Relaxed surfaces of Ta2P5Si2 (R3m)

Miller indices refer to the conventional cell with roughly a = 3.5 Å, c = 47.9 Å. A slab's termination, or an adsorbate's site, needn't be the most stable one. Unless it was free, the lattice is the bulk crystal's, which may come from another functional.

A (0001) slab (5 P, 2 Si and 2 Ta atoms), relaxed in r2SCAN+rVV10:
9
Lattice="3.45 0 0 -1.725 2.9878 0 0 0 27.6425" pbc="T T F"
P 0 0 7.451
Si 1.725 0.996 8.468
P 1.725 0.996 10.711
Ta 0 0 12.214
P 1.725 0.996 13.821
Ta 0 0 15.429
P 1.725 0.996 16.931
Si 1.725 0.996 19.175
P 0 0 20.192
